Relaxed structures from a DFT study of these cases:
- MoO2Cl2 adsorbed on a full inhibitor layer of (dimethylamino)trimethylsilane (bound by SiMe3(NMe2) → SiC5H14N* + ½ H2; 2.0 per nm²) on bare Co(0001)
- the reaction MoO2Cl2 → MoO2Cl* + Cl* at a full inhibitor layer of (dimethylamino)trimethylsilane (bound by SiMe3(NMe2) → SiC5H14N* + ½ H2; 2.0 per nm²) on bare Co(0001)
- the reaction MoO2Cl2 → MoOCl2* + O* at a full inhibitor layer of (dimethylamino)trimethylsilane (bound by SiMe3(NMe2) → SiC5H14N* + ½ H2; 2.0 per nm²) on bare Co(0001)
- the reaction [C5H14NSi]* + MoO2Cl2 → Cl* + [C5H14NSi]MoO2Cl* at a full inhibitor layer of (dimethylamino)trimethylsilane (bound by SiMe3(NMe2) → SiC5H14N* + ½ H2; 2.0 per nm²) on bare Co(0001)
- MoO2Cl2 adsorbed on a full inhibitor layer of (dimethylamino)trimethylsilane (bound by SiMe3(NMe2) → SiC5H14N* + ½ H2; 2.0 per nm²), less one molecule per cell, on bare Co(0001)
- the reaction MoO2Cl2 → MoOCl2* + O* at a full inhibitor layer of (dimethylamino)trimethylsilane (bound by SiMe3(NMe2) → SiC5H14N* + ½ H2; 2.0 per nm²), less one molecule per cell, on bare Co(0001)
- the reaction MoO2Cl2 → MoO2Cl* + Cl* at a full inhibitor layer of (dimethylamino)trimethylsilane (bound by SiMe3(NMe2) → SiC5H14N* + ½ H2; 2.0 per nm²), less one molecule per cell, on bare Co(0001)
- the reaction [C5H14NSi]* + MoO2Cl2 → Cl* + [C5H14NSi]MoO2Cl* at a full inhibitor layer of (dimethylamino)trimethylsilane (bound by SiMe3(NMe2) → SiC5H14N* + ½ H2; 2.0 per nm²), less one molecule per cell, on bare Co(0001)

They can include metastable forms and reference structures, such as a clean host or a free molecule. Learned potentials proposed many of the starting structures, and made any amorphous part.

A slab (C15Cl2Co112H42MoN3O2Si3, net moment 199.9 μB), relaxed in r2SCAN+rVV10 with the first 56 atoms held:
180
Lattice="13.0347 0 0 -6.5174 11.2884 0 0 0 25" pbc="T T F"
Co 3.724 0.537 6
Co 10.242 0.537 6
Co -0.466 1.344 6
Co 6.052 1.344 6
Co 1.862 2.15 6
Co 8.38 2.15 6
Co 4.19 2.957 6
Co 10.707 2.957 6
Co 0 3.763 6
Co 6.517 3.763 6
Co 2.328 4.569 6
Co 8.845 4.569 6
Co -1.862 5.375 6
Co 4.655 5.375 6
Co 0.465 6.182 6
Co 6.983 6.182 6
Co -3.724 6.988 6
Co 2.793 6.988 6
Co -1.397 7.794 6
Co 5.121 7.794 6
Co 0.931 8.601 6
Co 7.448 8.601 6
Co -3.259 9.407 6
Co 3.259 9.407 6
Co -0.931 10.213 6
Co 5.586 10.213 6
Co -5.121 11.02 6
Co 1.397 11.02 6
Co 5.121 0.269 8.001
Co 11.638 0.269 8.001
Co 0.931 1.075 8.001
Co 7.448 1.075 8.001
Co 3.259 1.881 8.001
Co 9.776 1.881 8.001
Co -0.931 2.688 8.001
Co 5.586 2.688 8.001
Co 1.397 3.494 8.001
Co 7.914 3.494 8.001
Co 3.724 4.3 8.001
Co 10.242 4.3 8.001
Co -0.465 5.107 8.001
Co 6.052 5.107 8.001
Co 1.862 5.913 8.001
Co 8.38 5.913 8.001
Co -2.328 6.719 8.001
Co 4.19 6.719 8.001
Co 0 7.526 8.001
Co 6.517 7.526 8.001
Co -4.19 8.332 8.001
Co 2.328 8.332 8.001
Co -1.862 9.138 8.001
Co 4.655 9.138 8.001
Co 0.466 9.945 8.001
Co 6.983 9.945 8.001
Co -3.724 10.751 8.001
Co 2.793 10.751 8.001
Co -0.455 1.345 10.048
Co 1.889 2.157 10.05
Co 8.394 2.156 10.013
Co 6.51 3.782 10.041
Co 2.341 4.575 10.011
Co 8.874 4.601 10.049
Co 4.665 5.398 10.028
Co 2.79 6.996 10.037
Co -1.41 7.806 10.049
Co 0.947 8.61 10.036
Co 7.457 8.607 10.027
Co -5.108 11.025 10.049
Co 1.435 11.023 10.043
Co 3.743 0.548 10.136
Co 10.265 0.551 10.074
Co 6.053 1.327 10.067
Co 4.202 2.939 10.06
Co 10.711 2.985 10.061
Co 0.008 3.807 10.075
Co -1.84 5.387 10.118
Co 0.441 6.181 10.077
Co 6.984 6.172 10.069
Co -3.718 6.985 10.064
Co 5.12 7.831 10.079
Co -3.258 9.429 10.051
Co 3.285 9.417 10.135
Co -0.923 10.24 10.052
Co 5.564 10.201 10.118
Co 7.456 1.079 11.945
Co -0.874 2.703 11.936
Co 7.926 3.466 11.924
Co 3.709 4.285 11.911
Co 1.85 5.876 11.907
Co 0.008 7.585 11.932
Co 6.557 7.56 11.934
Co -4.183 8.337 11.936
Co 0.485 9.97 11.942
Co 0.959 1.075 11.983
Co 9.8 1.935 11.964
Co 1.417 3.489 11.952
Co 5.952 5.14 12.038
Co 8.328 5.898 12.036
Co 4.188 6.747 11.963
Co -2.341 6.751 12.022
Co 2.331 8.305 12.008
Co -1.858 9.158 11.967
Co 6.979 9.958 11.954
Co 2.772 10.779 12.03
Co 11.699 0.273 12.052
Co 5.625 2.65 12.052
Co 10.298 4.303 12.08
Co -3.731 10.74 12.073
Co 5.143 0.286 12.22
Co 3.29 1.891 12.165
Co -0.435 5.157 12.296
Co 4.63 9.113 12.345
H -2.269 10.386 13.043
H 2.255 0.88 13.059
C 4.749 1.776 13.404
O 8.405 4.478 13.513
C 3.692 7.744 13.749
C -1.92 5.543 13.813
Cl 10.26 0.771 13.853
H -2.509 6.464 14.033
H 4.119 6.75 14.014
H -0.596 7.734 13.988
H 2.61 7.674 13.978
Mo 6.799 3.572 14.053
O 5.777 4.98 14.116
H -2.495 4.72 14.256
H 6.891 6.955 14.268
N -0.571 5.645 14.377
H 7.729 8.528 14.377
H 0.691 2.555 14.539
H 3.637 3.765 14.503
N 4.254 8.84 14.535
H 2.367 9.788 14.577
H -0.237 10.295 14.627
N 4.866 2.068 14.772
H -1.051 2.439 14.803
C -0.256 7.03 14.768
H 0.815 7.158 14.907
C 7.124 7.801 14.926
H -3.126 10.247 15.05
C -0.111 2.772 15.25
C 3.844 3.026 15.278
C 3.142 9.471 15.279
H 6.341 10.927 15.407
H 7.374 0.077 15.524
H 2.908 2.511 15.514
H 2.198 5.268 15.581
C -0.091 10.831 15.569
H 2.512 0.316 15.739
H -0.781 7.317 15.69
H 7.74 7.393 15.736
Si 5.624 8.597 15.672
Si -0.173 4.549 15.751
H 3.477 10.346 15.829
Si 4.993 0.663 15.937
Cl 7.919 2.677 15.929
C -3.12 10.976 15.862
H 2.702 8.749 15.979
H 0.048 2.161 16.146
H 4.227 3.527 16.166
C 6.116 10.292 16.27
C 1.484 5.123 16.397
H -0.034 10.092 16.376
H 4.624 6.551 16.639
H -2.467 4.385 16.69
H -3.235 10.433 16.806
H 7.029 10.208 16.864
H 5.365 10.797 16.878
C -1.507 4.772 17.04
H 1.413 6.059 16.955
H 1.898 4.369 17.071
C 5 7.493 17.05
H -1.647 5.816 17.33
C 5.11 1.407 17.645
H 4.203 7.949 17.642
H 5.886 2.167 17.721
H 5.819 7.245 17.73
H -1.243 4.215 17.943
H 4.158 1.838 17.962
H 5.354 0.608 18.352

A slab (C10Cl2Co112H28MoN2O2Si2, net moment 200 μB), relaxed in r2SCAN+rVV10 with the first 56 atoms held:
159
Lattice="13.0347 0 0 -6.5174 11.2884 0 0 0 25" pbc="T T F"
Co 3.724 0.537 6
Co 10.242 0.537 6
Co -0.466 1.344 6
Co 6.052 1.344 6
Co 1.862 2.15 6
Co 8.38 2.15 6
Co 4.19 2.957 6
Co 10.707 2.957 6
Co 0 3.763 6
Co 6.517 3.763 6
Co 2.328 4.569 6
Co 8.845 4.569 6
Co -1.862 5.375 6
Co 4.655 5.375 6
Co 0.465 6.182 6
Co 6.983 6.182 6
Co -3.724 6.988 6
Co 2.793 6.988 6
Co -1.397 7.794 6
Co 5.121 7.794 6
Co 0.931 8.601 6
Co 7.448 8.601 6
Co -3.259 9.407 6
Co 3.259 9.407 6
Co -0.931 10.213 6
Co 5.586 10.213 6
Co -5.121 11.02 6
Co 1.397 11.02 6
Co 5.121 0.269 8.001
Co 11.638 0.269 8.001
Co 0.931 1.075 8.001
Co 7.448 1.075 8.001
Co 3.259 1.881 8.001
Co 9.776 1.881 8.001
Co -0.931 2.688 8.001
Co 5.586 2.688 8.001
Co 1.397 3.494 8.001
Co 7.914 3.494 8.001
Co 3.724 4.3 8.001
Co 10.242 4.3 8.001
Co -0.465 5.107 8.001
Co 6.052 5.107 8.001
Co 1.862 5.913 8.001
Co 8.38 5.913 8.001
Co -2.328 6.719 8.001
Co 4.19 6.719 8.001
Co 0 7.526 8.001
Co 6.517 7.526 8.001
Co -4.19 8.332 8.001
Co 2.328 8.332 8.001
Co -1.862 9.138 8.001
Co 4.655 9.138 8.001
Co 0.466 9.945 8.001
Co 6.983 9.945 8.001
Co -3.724 10.751 8.001
Co 2.793 10.751 8.001
Co 10.242 0.543 10.038
Co -0.465 1.353 10.047
Co 8.373 2.155 10.04
Co 6.516 3.769 10.038
Co 8.838 4.571 10.037
Co -1.885 5.387 10.039
Co 6.989 6.192 10.033
Co 2.815 7.013 10.037
Co 7.472 8.606 10.043
Co -5.102 11.027 10.041
Co 1.409 11.016 10.032
Co 3.747 0.552 10.101
Co 6.03 1.331 10.087
Co 1.876 2.158 10.062
Co 4.183 2.985 10.088
Co 10.719 2.955 10.05
Co 0.007 3.754 10.058
Co 2.343 4.557 10.073
Co 4.643 5.387 10.079
Co 0.478 6.197 10.066
Co -3.698 6.996 10.051
Co -1.375 7.798 10.098
Co 5.142 7.822 10.091
Co 0.941 8.596 10.072
Co -3.244 9.428 10.053
Co 3.291 9.404 10.112
Co -0.93 10.248 10.083
Co 5.586 10.198 10.075
Co 11.639 0.276 11.936
Co 0.908 1.065 11.93
Co 7.457 1.078 11.948
Co 10.195 4.265 11.943
Co -0.531 5.1 11.909
Co 6.062 5.12 11.948
Co 1.916 5.933 11.939
Co -4.149 8.335 11.948
Co 2.778 10.796 11.948
Co 3.253 1.901 12.009
Co 9.772 1.89 11.959
Co 5.611 2.722 11.954
Co 1.362 3.495 12.019
Co 7.917 3.491 11.969
Co 8.403 5.909 11.954
Co 4.23 6.781 11.986
Co 6.595 7.516 11.962
Co 2.341 8.348 12.037
Co -1.846 9.145 11.96
Co 0.475 9.931 11.962
Co 7.008 9.946 11.952
Co -3.724 10.76 12.026
Co -0.952 2.681 12.061
Co 3.724 4.337 12.116
Co -2.319 6.691 12.077
Co 5.148 0.275 12.249
Co 0.026 7.533 12.166
Co 4.713 9.173 12.243
O -0.816 6.305 13.494
C 3.583 0.684 13.741
C 3.702 8.19 13.764
H 3.128 1.641 14.076
H 5.332 2.586 14.092
Mo 0.931 5.748 14.098
H 4.004 7.194 14.124
H 2.647 8.329 14.068
H 2.949 10.637 14.109
H -3.618 11.169 14.074
Cl 0.167 3.373 14.234
H 7.275 7.276 14.183
H -1.907 8.429 14.237
N 4.925 0.51 14.308
N 4.545 9.249 14.296
Cl 3.232 4.588 14.48
H 0.807 9.812 14.703
H -5.663 10.441 14.687
H 10.95 0.007 14.814
C 5.484 1.775 14.82
C 3.789 10.416 14.784
H 5.969 6.343 14.949
H 6.556 1.669 14.986
H -3.386 9.083 14.957
C 6.645 7.192 15.08
C -2.314 8.945 15.114
O 1.388 6.94 15.22
Si 5.776 8.767 15.529
Si -1.387 10.493 15.544
H 4.982 2.092 15.741
C 0.428 10.15 15.673
C 6.96 10.195 15.673
H 3.359 10.223 15.772
H 7.325 6.945 15.904
H -2.184 8.252 15.953
H 1.002 11.026 15.982
H 6.49 11.096 16.072
H -5.244 9.932 16.333
H 0.616 9.342 16.386
H 3.963 7.827 16.926
H 3.43 0.29 17.001
C 4.833 8.464 17.115
C -2.088 11.158 17.148
H 5.053 0.641 17.601
H 4.488 9.379 17.598
H 5.474 7.938 17.827
H -2.178 10.343 17.87

A slab (C10Cl2Co112H28MoN2O2Si2, net moment 200 μB), relaxed in r2SCAN+rVV10 with the first 56 atoms held:
159
Lattice="13.0347 0 0 -6.5174 11.2884 0 0 0 25" pbc="T T F"
Co 3.724 0.537 6
Co 10.242 0.537 6
Co -0.466 1.344 6
Co 6.052 1.344 6
Co 1.862 2.15 6
Co 8.38 2.15 6
Co 4.19 2.957 6
Co 10.707 2.957 6
Co 0 3.763 6
Co 6.517 3.763 6
Co 2.328 4.569 6
Co 8.845 4.569 6
Co -1.862 5.375 6
Co 4.655 5.375 6
Co 0.465 6.182 6
Co 6.983 6.182 6
Co -3.724 6.988 6
Co 2.793 6.988 6
Co -1.397 7.794 6
Co 5.121 7.794 6
Co 0.931 8.601 6
Co 7.448 8.601 6
Co -3.259 9.407 6
Co 3.259 9.407 6
Co -0.931 10.213 6
Co 5.586 10.213 6
Co -5.121 11.02 6
Co 1.397 11.02 6
Co 5.121 0.269 8.001
Co 11.638 0.269 8.001
Co 0.931 1.075 8.001
Co 7.448 1.075 8.001
Co 3.259 1.881 8.001
Co 9.776 1.881 8.001
Co -0.931 2.688 8.001
Co 5.586 2.688 8.001
Co 1.397 3.494 8.001
Co 7.914 3.494 8.001
Co 3.724 4.3 8.001
Co 10.242 4.3 8.001
Co -0.465 5.107 8.001
Co 6.052 5.107 8.001
Co 1.862 5.913 8.001
Co 8.38 5.913 8.001
Co -2.328 6.719 8.001
Co 4.19 6.719 8.001
Co 0 7.526 8.001
Co 6.517 7.526 8.001
Co -4.19 8.332 8.001
Co 2.328 8.332 8.001
Co -1.862 9.138 8.001
Co 4.655 9.138 8.001
Co 0.466 9.945 8.001
Co 6.983 9.945 8.001
Co -3.724 10.751 8.001
Co 2.793 10.751 8.001
Co 10.243 0.543 10.038
Co -0.465 1.352 10.047
Co 8.372 2.154 10.041
Co 10.719 2.955 10.05
Co 6.516 3.768 10.037
Co 8.839 4.57 10.037
Co -1.884 5.386 10.039
Co 6.989 6.192 10.033
Co 2.814 7.014 10.037
Co 7.472 8.606 10.043
Co -5.102 11.027 10.041
Co 1.409 11.016 10.032
Co 3.746 0.551 10.1
Co 6.03 1.331 10.088
Co 1.875 2.158 10.062
Co 4.183 2.985 10.087
Co 0.007 3.754 10.058
Co 2.343 4.557 10.074
Co 4.642 5.387 10.079
Co 0.477 6.197 10.066
Co -3.698 6.995 10.051
Co -1.376 7.797 10.098
Co 5.142 7.823 10.091
Co 0.942 8.596 10.072
Co -3.244 9.428 10.054
Co 3.292 9.404 10.112
Co -0.93 10.248 10.083
Co 5.586 10.197 10.075
Co 11.64 0.274 11.937
Co 0.909 1.064 11.931
Co 7.457 1.076 11.949
Co 10.195 4.264 11.944
Co -0.53 5.1 11.911
Co 6.062 5.121 11.947
Co 1.915 5.934 11.939
Co -4.148 8.335 11.949
Co 2.777 10.795 11.948
Co 3.254 1.901 12.007
Co 9.772 1.889 11.959
Co 5.611 2.722 11.954
Co 1.362 3.494 12.02
Co 7.917 3.491 11.969
Co 8.403 5.909 11.954
Co 4.23 6.781 11.985
Co 6.595 7.515 11.963
Co 2.34 8.35 12.038
Co -1.846 9.145 11.961
Co 0.475 9.931 11.963
Co 7.009 9.947 11.953
Co -3.722 10.76 12.025
Co -0.951 2.68 12.058
Co 3.724 4.339 12.117
Co -2.319 6.692 12.077
Co 0.025 7.534 12.164
Co 4.713 9.171 12.247
Co 5.146 0.273 12.251
O -0.815 6.307 13.493
C 3.591 0.692 13.743
C 3.701 8.198 13.771
H 3.143 1.656 14.067
H 5.334 2.595 14.087
Mo 0.932 5.749 14.097
H 4 7.2 14.129
H 2.647 8.341 14.073
H 2.967 10.655 14.114
H -3.613 11.185 14.086
Cl 0.162 3.377 14.235
H 7.275 7.264 14.186
N 4.934 0.518 14.308
H -1.825 8.407 14.285
N 4.55 9.252 14.301
Cl 3.234 4.593 14.482
H 0.826 9.866 14.732
H -5.665 10.44 14.674
H 10.972 0.009 14.823
C 5.501 1.783 14.812
C 3.803 10.424 14.79
H 5.956 6.34 14.939
H -3.351 9.086 14.873
H 6.576 1.677 14.958
C 6.639 7.182 15.079
C -2.294 8.95 15.112
O 1.388 6.943 15.218
Si 5.783 8.764 15.529
Si -1.387 10.508 15.551
H 5.015 2.099 15.742
C 0.43 10.176 15.705
C 6.979 10.182 15.666
H 3.37 10.232 15.777
H 7.311 6.924 15.906
H -2.231 8.285 15.981
H 0.993 11.047 16.046
H 6.526 11.081 16.089
H -5.211 9.903 16.301
H 0.612 9.351 16.398
H 3.976 7.832 16.938
H 3.4 0.301 16.973
C 4.846 8.47 17.12
C -2.117 11.178 17.14
H 5.011 0.669 17.597
H 4.502 9.388 17.598
H 5.49 7.949 17.834
H -2.213 10.367 17.866

A slab (C10Cl2Co112H28MoN2O2Si2, net moment 201.5 μB), relaxed in r2SCAN+rVV10 with the first 56 atoms held:
159
Lattice="13.0347 0 0 -6.5174 11.2884 0 0 0 25" pbc="T T F"
Co 3.724 0.537 6
Co 10.242 0.537 6
Co -0.466 1.344 6
Co 6.052 1.344 6
Co 1.862 2.15 6
Co 8.38 2.15 6
Co 4.19 2.957 6
Co 10.707 2.957 6
Co 0 3.763 6
Co 6.517 3.763 6
Co 2.328 4.569 6
Co 8.845 4.569 6
Co -1.862 5.375 6
Co 4.655 5.375 6
Co 0.465 6.182 6
Co 6.983 6.182 6
Co -3.724 6.988 6
Co 2.793 6.988 6
Co -1.397 7.794 6
Co 5.121 7.794 6
Co 0.931 8.601 6
Co 7.448 8.601 6
Co -3.259 9.407 6
Co 3.259 9.407 6
Co -0.931 10.213 6
Co 5.586 10.213 6
Co -5.121 11.02 6
Co 1.397 11.02 6
Co 5.121 0.269 8.001
Co 11.638 0.269 8.001
Co 0.931 1.075 8.001
Co 7.448 1.075 8.001
Co 3.259 1.881 8.001
Co 9.776 1.881 8.001
Co -0.931 2.688 8.001
Co 5.586 2.688 8.001
Co 1.397 3.494 8.001
Co 7.914 3.494 8.001
Co 3.724 4.3 8.001
Co 10.242 4.3 8.001
Co -0.465 5.107 8.001
Co 6.052 5.107 8.001
Co 1.862 5.913 8.001
Co 8.38 5.913 8.001
Co -2.328 6.719 8.001
Co 4.19 6.719 8.001
Co 0 7.526 8.001
Co 6.517 7.526 8.001
Co -4.19 8.332 8.001
Co 2.328 8.332 8.001
Co -1.862 9.138 8.001
Co 4.655 9.138 8.001
Co 0.466 9.945 8.001
Co 6.983 9.945 8.001
Co -3.724 10.751 8.001
Co 2.793 10.751 8.001
Co -0.452 1.329 10.003
Co 1.869 2.15 10.049
Co 0.001 3.789 10.039
Co 6.516 3.758 10.021
Co 2.336 4.572 10.041
Co 4.656 5.402 10.049
Co 7 6.183 10.046
Co -1.399 7.802 10.034
Co 7.451 8.612 10.022
Co -3.252 9.434 10.045
Co 1.41 11.012 10.03
Co 3.745 0.55 10.105
Co 10.24 0.568 10.068
Co 6.036 1.328 10.087
Co 8.4 2.142 10.075
Co 4.181 2.961 10.056
Co 10.693 2.957 10.056
Co 8.844 4.588 10.059
Co -1.827 5.377 10.12
Co 0.458 6.173 10.075
Co -3.708 6.985 10.082
Co 2.794 6.998 10.069
Co 5.115 7.813 10.096
Co 0.947 8.606 10.05
Co 3.284 9.407 10.105
Co -0.931 10.248 10.088
Co 5.563 10.197 10.083
Co -5.108 11.024 10.054
Co 0.904 1.083 11.95
Co 7.444 1.059 11.948
Co -0.902 2.675 11.902
Co 5.588 2.719 11.948
Co 7.882 3.48 11.935
Co 6.038 5.119 11.943
Co 1.864 5.893 11.946
Co 0.009 7.536 11.943
Co 6.56 7.527 11.941
Co -4.196 8.388 11.92
Co 2.789 10.79 11.949
Co 11.637 0.286 11.951
Co 3.245 1.903 12.028
Co 1.411 3.484 11.958
Co 3.725 4.315 11.957
Co 10.191 4.298 12.005
Co 4.192 6.732 12.035
Co 2.334 8.331 12.035
Co -1.848 9.132 11.95
Co 0.476 9.945 11.961
Co 6.981 9.955 11.955
Co -3.72 10.775 12.024
Co 8.347 5.942 12.113
Co -2.316 6.782 12.08
Co 9.787 1.918 12.191
Co -0.405 5.087 12.171
Co 4.686 9.146 12.247
Co 5.141 0.267 12.262
O -3.227 5.639 13.242
C 3.555 0.658 13.752
C 3.636 8.044 13.75
H 3.108 1.617 14.088
H 5.306 2.553 14.134
H 3.953 7.032 14.075
H 2.583 8.168 14.084
H 2.986 10.565 14.135
H -3.656 11.156 14.095
Mo -1.269 3.021 14.151
H 7.166 6.994 14.206
H -1.782 8.351 14.227
N 4.901 0.478 14.32
N 4.498 9.084 14.317
Cl 9.523 2.417 14.587
Cl -0.457 5.164 14.628
H -5.52 10.027 14.562
H 0.792 9.782 14.739
H -3.339 8.976 14.791
C 5.451 1.737 14.858
O -0.293 1.867 14.896
C 3.75 10.233 14.853
H 6.52 1.633 15.038
H 5.842 6.135 15.004
H 4.428 11.069 15.025
C 6.546 6.963 15.112
C -2.286 8.868 15.056
Si 5.765 8.599 15.512
C 7.044 9.942 15.549
Si -1.425 10.442 15.532
C 0.395 10.12 15.702
H 4.939 2.033 15.781
H 3.23 9.973 15.78
H 6.648 10.926 15.805
H 7.224 6.716 15.937
H -2.229 8.189 15.914
H 0.965 10.997 16.014
H -5.212 9.684 16.273
H 0.568 9.325 16.432
H 3.334 0.17 16.967
H 4.016 7.8 17.092
C -2.177 11.062 17.13
C 4.906 8.431 17.167
H 4.936 0.553 17.608
H 4.607 9.39 17.592
H -2.263 10.234 17.839
H 5.584 7.953 17.879

A slab (C10Cl2Co112H28MoN2O2Si2, net moment 200.1 μB), relaxed in r2SCAN+rVV10 with the first 56 atoms held:
159
Lattice="13.0347 0 0 -6.5174 11.2884 0 0 0 25" pbc="T T F"
Co 3.724 0.537 6
Co 10.242 0.537 6
Co -0.466 1.344 6
Co 6.052 1.344 6
Co 1.862 2.15 6
Co 8.38 2.15 6
Co 4.19 2.957 6
Co 10.707 2.957 6
Co 0 3.763 6
Co 6.517 3.763 6
Co 2.328 4.569 6
Co 8.845 4.569 6
Co -1.862 5.375 6
Co 4.655 5.375 6
Co 0.465 6.182 6
Co 6.983 6.182 6
Co -3.724 6.988 6
Co 2.793 6.988 6
Co -1.397 7.794 6
Co 5.121 7.794 6
Co 0.931 8.601 6
Co 7.448 8.601 6
Co -3.259 9.407 6
Co 3.259 9.407 6
Co -0.931 10.213 6
Co 5.586 10.213 6
Co -5.121 11.02 6
Co 1.397 11.02 6
Co 5.121 0.269 8.001
Co 11.638 0.269 8.001
Co 0.931 1.075 8.001
Co 7.448 1.075 8.001
Co 3.259 1.881 8.001
Co 9.776 1.881 8.001
Co -0.931 2.688 8.001
Co 5.586 2.688 8.001
Co 1.397 3.494 8.001
Co 7.914 3.494 8.001
Co 3.724 4.3 8.001
Co 10.242 4.3 8.001
Co -0.465 5.107 8.001
Co 6.052 5.107 8.001
Co 1.862 5.913 8.001
Co 8.38 5.913 8.001
Co -2.328 6.719 8.001
Co 4.19 6.719 8.001
Co 0 7.526 8.001
Co 6.517 7.526 8.001
Co -4.19 8.332 8.001
Co 2.328 8.332 8.001
Co -1.862 9.138 8.001
Co 4.655 9.138 8.001
Co 0.466 9.945 8.001
Co 6.983 9.945 8.001
Co -3.724 10.751 8.001
Co 2.793 10.751 8.001
Co 4.192 2.965 10.043
Co 6.525 3.761 10.033
Co 2.326 4.569 10.047
Co 8.857 4.572 10.044
Co -1.848 5.377 10.041
Co 4.662 5.395 10.041
Co 0.474 6.187 10.044
Co 6.995 6.187 10.037
Co -3.709 6.992 10.034
Co -1.382 7.807 10.043
Co 0.951 8.614 10.048
Co 7.461 8.611 10.045
Co 10.247 0.542 10.083
Co 3.744 0.551 10.077
Co -0.47 1.347 10.071
Co 6.048 1.325 10.104
Co 1.867 2.157 10.082
Co 8.382 2.153 10.073
Co 10.715 2.95 10.055
Co 0.014 3.764 10.085
Co 2.806 7.001 10.068
Co 5.123 7.811 10.073
Co -3.249 9.426 10.054
Co 3.281 9.433 10.095
Co -0.935 10.248 10.093
Co 5.604 10.185 10.116
Co -5.126 11.029 10.075
Co 1.414 11.025 10.08
Co 5.612 2.728 11.949
Co 3.727 4.319 11.948
Co 6.065 5.116 11.947
Co 6.547 7.526 11.93
Co -4.152 8.325 11.933
Co 11.643 0.195 12.008
Co 0.888 1.103 11.999
Co 7.454 1.088 12.016
Co 3.294 1.91 11.99
Co 9.791 1.901 12.031
Co -0.944 2.697 12.029
Co 7.923 3.54 11.962
Co 10.249 4.304 11.961
Co -0.48 5.144 11.967
Co 1.852 5.899 11.952
Co 8.392 5.922 11.955
Co -2.322 6.708 11.958
Co 4.203 6.7 12.004
Co 0.012 7.523 11.968
Co 2.311 8.335 12.001
Co -1.843 9.103 11.965
Co 0.45 9.924 11.965
Co -3.69 10.78 11.987
Co 1.418 3.514 12.05
Co 7.077 9.915 12.088
Co 2.788 10.785 12.055
Co 5.146 0.264 12.245
Co 4.597 9.068 12.185
C 3.52 0.664 13.712
C 3.896 8.078 13.838
Cl 8.773 0.927 13.926
Cl 0.475 2.515 13.903
H 4.104 6.971 13.881
H 3.097 1.642 14.022
H 2.794 8.139 13.983
H -3.738 11.196 14.037
O -5.701 9.963 14.107
H 5.338 2.51 14.167
H -2.109 8.366 14.228
Mo 5.577 10.225 14.215
N 4.83 0.457 14.341
H 6.599 6.308 14.286
H -3.621 9.104 14.804
C 5.367 1.705 14.915
H 7.605 7.612 14.926
H 0.57 9.606 14.921
O 11.637 0.296 15.134
N 4.473 8.644 15.127
C -2.577 8.908 15.06
H 6.406 1.566 15.21
C 6.895 6.831 15.205
H 2.849 9.981 15.328
Si -1.639 10.425 15.568
H 3.976 5.518 15.708
H 4.768 2.037 15.772
H 7.422 6.097 15.825
H -2.566 8.223 15.916
C 3.386 9.258 15.941
C 0.14 9.989 15.853
Si 5.445 7.474 16.15
H 0.748 10.83 16.189
H 2.688 8.485 16.272
C 4.292 6.078 16.593
H 0.204 9.196 16.603
H 3.811 9.783 16.794
H 3.083 0.237 16.887
H 3.399 6.402 17.128
C -2.46 11.085 17.119
H 4.828 5.381 17.243
H 6.46 9.402 17.33
H 4.655 0.546 17.64
C 6.016 8.448 17.631
H -2.636 10.26 17.815
H 6.795 7.881 18.149
H 5.221 8.653 18.35
